Relaxed structures from a DFT study of Mo(N(CH3)2)4 adsorbed on Si-terminated tetragonal MoSi2(112) precovered with 3.6 N(CH3)2 per nm²

They can include metastable forms and reference structures, such as a clean host or a free molecule. Learned potentials proposed many of the starting structures, and made any amorphous part.

A slab (C20H60Mo33N10Si80, net moment 0.3 μB), relaxed in rev-vdW-DF2 with the first 64 atoms held:
203
Lattice="12.8556 0 0 -0.0108 12.8556 0 0 0 32.5" pbc="T T F"
Si 0.033 0.033 6
Si 6.461 0.033 6
Si 3.244 3.247 6
Si 9.672 3.247 6
Si 0.028 6.461 6
Si 6.456 6.461 6
Si 3.239 9.675 6
Si 9.667 9.675 6
Si 4.03 0.817 6.673
Si 10.458 0.817 6.673
Si 0.814 4.031 6.673
Si 7.242 4.031 6.673
Si 4.025 7.245 6.673
Si 10.453 7.245 6.673
Si 0.808 10.459 6.673
Si 7.236 10.459 6.673
Mo 1.63 1.631 7.321
Mo 8.058 1.631 7.321
Mo 4.841 4.845 7.321
Mo 11.269 4.845 7.321
Mo 1.624 8.059 7.321
Mo 8.052 8.059 7.321
Mo 4.836 11.273 7.321
Mo 11.263 11.273 7.321
Si 5.657 2.445 7.968
Si 12.085 2.445 7.968
Si 2.44 5.659 7.968
Si 8.868 5.659 7.968
Si 5.652 8.873 7.968
Si 12.079 8.873 7.968
Si 2.435 12.087 7.968
Si 8.863 12.087 7.968
Si 0.015 0.015 8.641
Si 6.443 0.015 8.641
Si 3.226 3.229 8.641
Si 9.654 3.229 8.641
Si 0.01 6.443 8.641
Si 6.438 6.443 8.641
Si 3.221 9.657 8.641
Si 9.649 9.657 8.641
Mo 4.042 0.829 9.289
Mo 10.47 0.829 9.289
Mo 0.826 4.043 9.289
Mo 7.253 4.043 9.289
Mo 4.037 7.257 9.289
Mo 10.465 7.257 9.289
Mo 0.82 10.471 9.289
Mo 7.248 10.471 9.289
Si 1.642 1.643 9.937
Si 8.069 1.643 9.937
Si 4.853 4.857 9.937
Si 11.281 4.857 9.937
Si 1.636 8.071 9.937
Si 8.064 8.071 9.937
Si 4.847 11.285 9.937
Si 11.275 11.285 9.937
Si 5.639 2.427 10.609
Si 12.066 2.427 10.609
Si 2.422 5.641 10.609
Si 8.85 5.641 10.609
Si 5.633 8.855 10.609
Si 12.061 8.855 10.609
Si 2.417 12.069 10.609
Si 8.845 12.069 10.609
Mo 3.225 9.654 11.246
Mo 9.653 9.655 11.243
Mo 0.014 0.011 11.258
Mo 6.441 0.012 11.26
Mo 3.226 3.234 11.261
Mo 9.653 3.235 11.258
Mo 0.016 6.445 11.252
Mo 6.444 6.446 11.251
Si 4.012 7.238 11.843
Si 10.439 7.238 11.84
Si 4.02 0.815 11.877
Si 10.445 0.815 11.874
Si 0.807 4.028 11.859
Si 7.236 4.027 11.862
Si 0.807 10.452 11.856
Si 7.233 10.454 11.857
Si 1.63 8.069 12.748
Si 8.058 8.069 12.744
Si 4.84 11.272 12.747
Si 11.268 11.273 12.741
Si 1.645 1.619 12.75
Si 8.073 1.623 12.756
Si 4.859 4.839 12.752
Si 11.288 4.837 12.752
Mo 5.643 2.42 13.136
Mo 12.068 2.414 13.127
Mo 5.622 8.845 13.146
Mo 12.047 8.843 13.144
Mo 2.398 12.043 13.142
Mo 8.828 12.044 13.14
Mo 2.403 5.62 13.167
Mo 8.829 5.62 13.169
Si 0.067 0.034 13.841
Si 6.499 0.034 13.845
Si 3.292 3.209 13.846
Si 9.72 3.21 13.842
Si 0.066 6.449 13.845
Si 6.49 6.454 13.844
Si 3.261 9.676 13.833
Si 9.694 9.672 13.824
Si 4.056 7.133 14.29
Si 10.49 7.126 14.286
Si 4.134 0.583 14.496
Si 10.558 0.578 14.495
Si 0.865 3.822 14.456
Si 7.285 3.857 14.48
Si 0.812 10.332 14.468
Si 7.279 10.307 14.471
H 8.51 1.274 16.25
N 0.761 3.989 16.193
N 7.226 4.017 16.218
N 7.334 10.218 16.213
N 0.851 10.267 16.211
N 4.08 0.62 16.254
N 10.514 0.614 16.25
H 2.127 1.425 16.264
H 11.705 3.122 16.285
H 5.563 9.095 16.34
H 5.416 2.96 16.35
H 2.641 4.897 16.413
H 9.02 5.103 16.399
H 12.083 8.939 16.352
H 9.12 11.322 16.402
H 2.505 11.561 16.379
H 5.9 12.478 16.559
H 12.443 12.709 16.552
C 9.374 1.202 16.929
C 2.995 1.304 16.931
C 6.026 3.654 16.947
C 12.333 3.824 16.852
H 11.783 4.789 16.931
C 1.66 4.866 16.911
C 8.099 4.9 16.965
H 1.281 5.913 16.952
C 0.012 9.377 16.987
C 6.404 9.41 16.974
C 8.459 10.681 17.003
C 1.908 10.872 16.994
C 5.119 0.127 17.134
C 11.611 0.264 17.128
H 5.407 4.547 17.182
H 7.613 5.878 17.174
H 9.598 2.227 17.295
H 3.293 2.319 17.272
H 0.607 8.549 17.427
H 6.896 8.498 17.376
H 9.055 9.828 17.389
H 2.593 10.1 17.405
H 5.585 0.936 17.731
H 11.977 1.135 17.71
H 3.376 7.848 17.655
H 9.075 0.591 17.802
H 2.665 0.734 17.821
H 12.381 9.923 17.821
H 6.002 9.981 17.834
H 4.692 12.241 17.849
H 6.286 3.167 17.908
H 12.471 3.429 17.878
H 8.372 4.442 17.936
H 8.106 11.264 17.877
H 1.488 11.434 17.852
H 11.284 12.342 17.855
H 1.799 4.515 17.951
H 3.55 6.14 18.153
H 4.957 7.232 18.212
C 3.865 7.166 18.379
H 12.229 7.172 18.809
H 12.843 5.546 19.214
H 3.785 3.368 19.303
H 3.524 9.611 19.427
C 12.428 6.467 19.639
N 3.541 7.504 19.763
H 1.389 2.936 19.943
H 4.604 4.794 19.999
H 5.067 8.95 20.029
H 11.454 6.225 20.108
C 3.967 8.858 20.107
C 3.86 4.011 20.201
H 12.664 9.036 20.382
N 2.563 4.606 20.513
N 0.485 7.029 20.629
C 1.564 3.588 20.822
Mo 2.335 6.493 20.893
H 4.229 3.379 21.032
H 0.609 4.057 21.095
H 3.672 9.103 21.137
C 12.834 8.284 21.177
H 1.889 2.938 21.657
H 11.868 8.123 21.693
H 0.689 8.702 21.905
H 4.847 7.12 22.373
N 2.793 6.831 22.754
C 4.168 6.955 23.221
H 0.845 6.458 23.471
H 4.501 6.048 23.764
C 1.869 6.567 23.852
H 4.269 7.811 23.916
H 2.138 5.645 24.404
H 1.88 7.401 24.58

A slab (C20H60Mo33N10Si80, net moment 1.7 μB), relaxed in rev-vdW-DF2 with the first 64 atoms held:
203
Lattice="12.8556 0 0 -0.0108 12.8556 0 0 0 32.5" pbc="T T F"
Si 0.033 0.033 6
Si 6.461 0.033 6
Si 3.244 3.247 6
Si 9.672 3.247 6
Si 0.028 6.461 6
Si 6.456 6.461 6
Si 3.239 9.675 6
Si 9.667 9.675 6
Si 4.03 0.817 6.673
Si 10.458 0.817 6.673
Si 0.814 4.031 6.673
Si 7.242 4.031 6.673
Si 4.025 7.245 6.673
Si 10.453 7.245 6.673
Si 0.808 10.459 6.673
Si 7.236 10.459 6.673
Mo 1.63 1.631 7.321
Mo 8.058 1.631 7.321
Mo 4.841 4.845 7.321
Mo 11.269 4.845 7.321
Mo 1.624 8.059 7.321
Mo 8.052 8.059 7.321
Mo 4.836 11.273 7.321
Mo 11.263 11.273 7.321
Si 5.657 2.445 7.968
Si 12.085 2.445 7.968
Si 2.44 5.659 7.968
Si 8.868 5.659 7.968
Si 5.652 8.873 7.968
Si 12.079 8.873 7.968
Si 2.435 12.087 7.968
Si 8.863 12.087 7.968
Si 0.015 0.015 8.641
Si 6.443 0.015 8.641
Si 3.226 3.229 8.641
Si 9.654 3.229 8.641
Si 0.01 6.443 8.641
Si 6.438 6.443 8.641
Si 3.221 9.657 8.641
Si 9.649 9.657 8.641
Mo 4.042 0.829 9.289
Mo 10.47 0.829 9.289
Mo 0.826 4.043 9.289
Mo 7.253 4.043 9.289
Mo 4.037 7.257 9.289
Mo 10.465 7.257 9.289
Mo 0.82 10.471 9.289
Mo 7.248 10.471 9.289
Si 1.642 1.643 9.937
Si 8.069 1.643 9.937
Si 4.853 4.857 9.937
Si 11.281 4.857 9.937
Si 1.636 8.071 9.937
Si 8.064 8.071 9.937
Si 4.847 11.285 9.937
Si 11.275 11.285 9.937
Si 5.639 2.427 10.609
Si 12.066 2.427 10.609
Si 2.422 5.641 10.609
Si 8.85 5.641 10.609
Si 5.633 8.855 10.609
Si 12.061 8.855 10.609
Si 2.417 12.069 10.609
Si 8.845 12.069 10.609
Mo 3.225 9.655 11.245
Mo 9.653 9.655 11.244
Mo 0.015 0.01 11.256
Mo 6.443 0.012 11.257
Mo 3.225 3.234 11.263
Mo 9.652 3.234 11.261
Mo 0.016 6.445 11.252
Mo 6.444 6.445 11.252
Si 4.011 7.239 11.842
Si 10.441 7.237 11.843
Si 4.021 0.818 11.878
Si 10.445 0.815 11.877
Si 0.804 4.03 11.861
Si 7.235 4.029 11.867
Si 0.807 10.452 11.856
Si 7.234 10.454 11.859
Si 1.645 1.619 12.746
Si 8.071 1.621 12.745
Si 1.63 8.069 12.749
Si 8.058 8.069 12.743
Si 4.842 11.269 12.74
Si 11.269 11.271 12.74
Si 4.859 4.838 12.751
Si 11.287 4.835 12.759
Mo 5.642 2.418 13.138
Mo 12.067 2.411 13.126
Mo 5.62 8.845 13.144
Mo 12.047 8.846 13.145
Mo 2.401 12.044 13.14
Mo 8.829 12.043 13.143
Mo 2.404 5.622 13.164
Mo 8.832 5.624 13.165
Si 0.072 0.031 13.836
Si 6.508 0.03 13.84
Si 9.715 3.207 13.843
Si 0.066 6.449 13.844
Si 6.495 6.451 13.844
Si 3.262 9.674 13.829
Si 9.691 9.671 13.825
Si 3.296 3.21 13.851
Si 4.064 7.125 14.289
Si 10.484 7.133 14.292
Si 4.16 0.54 14.493
Si 10.569 0.561 14.5
Si 0.887 3.806 14.452
Si 7.303 3.835 14.485
Si 0.825 10.337 14.467
Si 7.276 10.298 14.478
N 4.125 0.578 16.249
N 0.723 4.014 16.186
N 7.215 4.044 16.225
N 7.307 10.206 16.221
N 0.859 10.272 16.211
N 10.54 0.606 16.256
H 2.118 1.224 16.273
H 8.52 1.215 16.265
H 11.678 3.11 16.251
H 5.23 3.359 16.305
H 11.98 9.09 16.341
H 5.481 9.169 16.33
H 9.152 4.838 16.45
H 9.132 11.242 16.432
H 2.604 11.442 16.401
H 2.569 4.985 16.485
H 11.667 4.859 16.607
H 6.043 12.643 16.562
H 12.505 12.792 16.555
C 12.239 3.915 16.747
H 1.15 6.017 16.794
C 3.013 1.223 16.917
C 9.388 1.163 16.941
C 5.923 3.987 16.884
C 1.546 4.979 16.891
C 8.177 4.845 16.957
H 5.469 4.999 16.981
H 7.854 5.907 17.042
C 12.824 9.418 16.966
C 6.323 9.453 16.977
C 8.438 10.63 17.025
C 1.963 10.781 17.002
C 5.267 0.331 17.108
C 11.663 0.332 17.128
H 3.233 2.283 17.172
H 9.588 2.192 17.309
H 0.495 8.51 17.331
H 6.761 8.525 17.401
H 8.995 9.755 17.424
H 2.594 9.955 17.392
H 5.708 1.262 17.518
H 12 1.236 17.676
H 9.108 0.543 17.814
H 12.29 3.707 17.831
H 12.421 9.954 17.85
H 5.932 10.058 17.819
H 2.762 0.695 17.857
H 6.024 3.565 17.903
H 8.096 11.229 17.892
H 1.585 11.352 17.874
H 11.378 12.422 17.885
H 8.306 4.445 17.982
H 1.581 4.728 17.966
H 4.952 12.553 17.967
H 11.171 6.226 18.217
H 2.586 7.778 18.451
H 3.118 6.13 18.857
H 12.328 7.407 18.887
H 1.34 2.414 18.974
C 11.483 6.755 19.137
H 3.592 3.615 19.234
C 2.927 7.123 19.277
H 10.633 7.39 19.458
H 10.496 4.274 19.667
H 3.884 7.538 19.651
C 1.129 2.733 20.013
H 0.039 2.846 20.115
H 1.292 9.082 20.138
N 11.85 5.828 20.199
C 3.255 3.848 20.264
N 1.808 3.979 20.333
N 1.934 7.066 20.342
C 10.765 4.915 20.531
H 3.748 4.773 20.591
H 1.455 1.916 20.688
H 9.856 5.478 20.82
H 3.604 3.023 20.916
Mo 0.803 5.566 20.917
C 1.678 8.384 20.907
H 2.603 8.825 21.325
H 11.046 4.266 21.373
H 0.934 8.322 21.716
N 0.546 5.36 22.859
H 11.692 6.592 22.94
H 2.227 4.119 23.142
C 12.455 6.172 23.61
C 1.543 4.75 23.726
H 0.1 7.011 24.136
H 2.145 5.51 24.265
H 11.944 5.561 24.378
H 1.055 4.114 24.49

A slab (C20H60Mo33N10Si80, net moment 0.3 μB), relaxed in rev-vdW-DF2 with the first 64 atoms held:
203
Lattice="12.8556 0 0 -0.0108 12.8556 0 0 0 32.5" pbc="T T F"
Si 0.033 0.033 6
Si 6.461 0.033 6
Si 3.244 3.247 6
Si 9.672 3.247 6
Si 0.028 6.461 6
Si 6.456 6.461 6
Si 3.239 9.675 6
Si 9.667 9.675 6
Si 4.03 0.817 6.673
Si 10.458 0.817 6.673
Si 0.814 4.031 6.673
Si 7.242 4.031 6.673
Si 4.025 7.245 6.673
Si 10.453 7.245 6.673
Si 0.808 10.459 6.673
Si 7.236 10.459 6.673
Mo 1.63 1.631 7.321
Mo 8.058 1.631 7.321
Mo 4.841 4.845 7.321
Mo 11.269 4.845 7.321
Mo 1.624 8.059 7.321
Mo 8.052 8.059 7.321
Mo 4.836 11.273 7.321
Mo 11.263 11.273 7.321
Si 5.657 2.445 7.968
Si 12.085 2.445 7.968
Si 2.44 5.659 7.968
Si 8.868 5.659 7.968
Si 5.652 8.873 7.968
Si 12.079 8.873 7.968
Si 2.435 12.087 7.968
Si 8.863 12.087 7.968
Si 0.015 0.015 8.641
Si 6.443 0.015 8.641
Si 3.226 3.229 8.641
Si 9.654 3.229 8.641
Si 0.01 6.443 8.641
Si 6.438 6.443 8.641
Si 3.221 9.657 8.641
Si 9.649 9.657 8.641
Mo 4.042 0.829 9.289
Mo 10.47 0.829 9.289
Mo 0.826 4.043 9.289
Mo 7.253 4.043 9.289
Mo 4.037 7.257 9.289
Mo 10.465 7.257 9.289
Mo 0.82 10.471 9.289
Mo 7.248 10.471 9.289
Si 1.642 1.643 9.937
Si 8.069 1.643 9.937
Si 4.853 4.857 9.937
Si 11.281 4.857 9.937
Si 1.636 8.071 9.937
Si 8.064 8.071 9.937
Si 4.847 11.285 9.937
Si 11.275 11.285 9.937
Si 5.639 2.427 10.609
Si 12.066 2.427 10.609
Si 2.422 5.641 10.609
Si 8.85 5.641 10.609
Si 5.633 8.855 10.609
Si 12.061 8.855 10.609
Si 2.417 12.069 10.609
Si 8.845 12.069 10.609
Mo 9.654 9.655 11.238
Mo 0.015 0.013 11.255
Mo 6.441 0.012 11.259
Mo 3.226 3.232 11.266
Mo 9.652 3.237 11.252
Mo 0.017 6.444 11.251
Mo 6.445 6.446 11.252
Mo 3.223 9.655 11.254
Si 4.011 7.241 11.839
Si 10.439 7.238 11.838
Si 4.025 0.813 11.878
Si 10.444 0.813 11.872
Si 0.805 4.031 11.864
Si 7.237 4.025 11.862
Si 0.804 10.457 11.857
Si 7.23 10.456 11.859
Si 1.638 1.615 12.739
Si 4.86 4.837 12.745
Si 11.292 4.839 12.749
Si 1.629 8.064 12.742
Si 8.057 8.068 12.736
Si 8.077 1.628 12.767
Si 4.835 11.27 12.755
Si 11.277 11.278 12.756
Mo 5.644 2.422 13.14
Mo 12.061 2.412 13.129
Mo 5.621 8.845 13.148
Mo 12.048 8.838 13.142
Mo 8.831 12.044 13.139
Mo 2.398 12.051 13.145
Mo 2.408 5.622 13.161
Mo 8.831 5.62 13.17
Si 0.062 0.04 13.847
Si 6.497 0.025 13.838
Si 3.288 3.203 13.849
Si 9.722 3.225 13.833
Si 0.075 6.442 13.847
Si 6.495 6.451 13.844
Si 3.253 9.673 13.847
Si 9.7 9.666 13.808
Si 4.079 7.106 14.278
Si 10.507 7.115 14.284
Si 4.131 0.612 14.506
Si 10.513 0.608 14.496
Si 0.896 3.788 14.461
Si 7.281 3.866 14.488
Si 0.804 10.337 14.457
Si 7.323 10.259 14.475
H 8.315 0.496 16.218
N 10.416 0.681 16.244
H 11.543 3.702 16.187
N 0.774 3.996 16.205
N 7.268 3.997 16.226
N 7.398 10.107 16.219
N 0.721 10.413 16.197
N 4.133 0.631 16.27
H 5.512 9.191 16.334
H 11.833 9.246 16.344
H 2.331 1.729 16.395
H 5.602 2.733 16.392
H 8.938 5.27 16.351
H 9.313 10.966 16.43
H 2.432 11.628 16.361
H 2.801 4.493 16.52
H 5.813 12.238 16.476
H 12.456 1.112 16.572
H 12.045 5.353 16.64
C 12.304 4.275 16.737
C 9.119 0.849 16.882
C 1.806 4.705 16.939
H 1.654 5.802 16.899
H 3.127 7.42 16.925
C 12.39 9.997 16.924
C 3.161 1.387 17.032
C 6.193 3.425 17.01
C 8.122 4.89 16.982
C 6.409 9.342 16.951
C 8.604 10.341 16.992
C 1.566 11.308 16.96
C 11.518 0.988 17.134
H 8.924 1.916 17.117
H 11.709 10.852 17.118
C 5.085 12.785 17.093
H 6.796 8.341 17.241
H 9.107 9.384 17.247
H 1.014 12.215 17.274
H 5.513 4.212 17.402
H 7.556 5.765 17.368
H 3.617 2.282 17.505
H 1.79 8.453 17.481
H 3.477 9.041 17.575
H 11.331 1.922 17.696
C 2.825 8.155 17.697
H 4.578 12.045 17.749
H 9.07 0.276 17.827
H 5.657 0.624 17.752
H 2.731 0.772 17.846
H 12.253 4.007 17.809
H 11.661 0.18 17.88
H 6.594 2.87 17.882
H 8.562 4.364 17.854
H 12.674 9.561 17.901
H 6.115 9.871 17.88
H 1.935 10.81 17.877
H 8.364 10.857 17.942
H 1.8 4.393 18.002
H 11.564 7.507 18.26
H 4.487 6.208 18.532
H 0.172 6.518 18.488
C 12.213 7.028 19.018
N 2.947 7.571 19.03
H 5.069 7.789 19.114
C 4.284 7.023 19.254
H 11.604 6.267 19.546
N 12.756 8.018 19.941
H 11.085 9.317 19.948
H 0.924 10.838 20.104
H 2.572 11.516 20.236
H 4.37 6.614 20.271
H 2.321 5.072 20.439
Mo 1.756 7.974 20.503
C 11.705 8.733 20.656
C 1.776 10.974 20.784
H 11.029 8.037 21.19
N 2.242 9.686 21.288
H 12.14 9.428 21.388
C 2.079 5.183 21.505
H 4.237 10.351 21.645
H 1.451 11.621 21.622
H 1.143 4.628 21.709
N 1.959 6.595 21.856
H 2.885 4.701 22.093
C 3.401 9.841 22.162
H 3.753 8.86 22.508
H 3.141 10.449 23.05
C 1.592 6.777 23.255
H 0.64 6.267 23.5
H 1.481 7.846 23.484
H 2.371 6.359 23.922
